Relaxed surfaces of PdAuTa2W4 (Pmma)

Miller indices refer to the conventional cell with roughly a = 4.6 Å, b = 4.6 Å, c = 12.5 Å. A slab's termination, or an adsorbate's site, needn't be the most stable one. Unless it was free, the lattice is the bulk crystal's, which may come from another functional.

A (001) slab (2 Au, 2 Pd, 4 Ta and 8 W atoms), relaxed in r2SCAN:
16
Lattice="4.5705 0 0 0 4.5727 0 0 0 25.8775" pbc="T T F"
Au 2.285 3.43 7.305
Pd 0 1.143 7.555
Ta 2.285 1.143 8.984
Ta 0 3.43 8.98
W 0 1.143 10.612
W 2.285 3.43 10.607
W 2.285 1.143 12.14
W 0 3.43 12.136
W 0 1.143 13.742
W 2.285 3.43 13.737
W 2.285 1.143 15.271
W 0 3.43 15.266
Ta 0 1.143 16.897
Ta 2.285 3.43 16.893
Pd 0 3.43 18.323
Au 2.285 1.143 18.573
